Relaxed crystal structures

Nb2B5 (C2/c), relaxed in r2SCAN:
{"group": "C2/c", "cell": {"a": 5.368, "b": 3.093, "c": 30.053, "beta": 91.82}, "sites": [["Nb", "8f", 0.0096, 0.0444, 0.305], ["Nb", "8f", 0.0289, 0.0447, 0.4151], ["B", "8f", 0.1148, 0.454, 0.5279], ["B", "8f", 0.1473, 0.4543, 0.6393], ["B", "8f", 0.1668, 0.4554, 0.75], ["B", "8f", 0.1863, 0.4558, 0.8607], ["B", "8f", 0.2128, 0.4369, 0.9721]]}

NbB2 (P6/mmm), relaxed in LDA:
{"group": "P6/mmm", "cell": {"a": 3.075, "c": 3.274}, "sites": [["Nb", "1a", 0, 0, 0], ["B", "2d", "1/3", "2/3", 0.5]]}
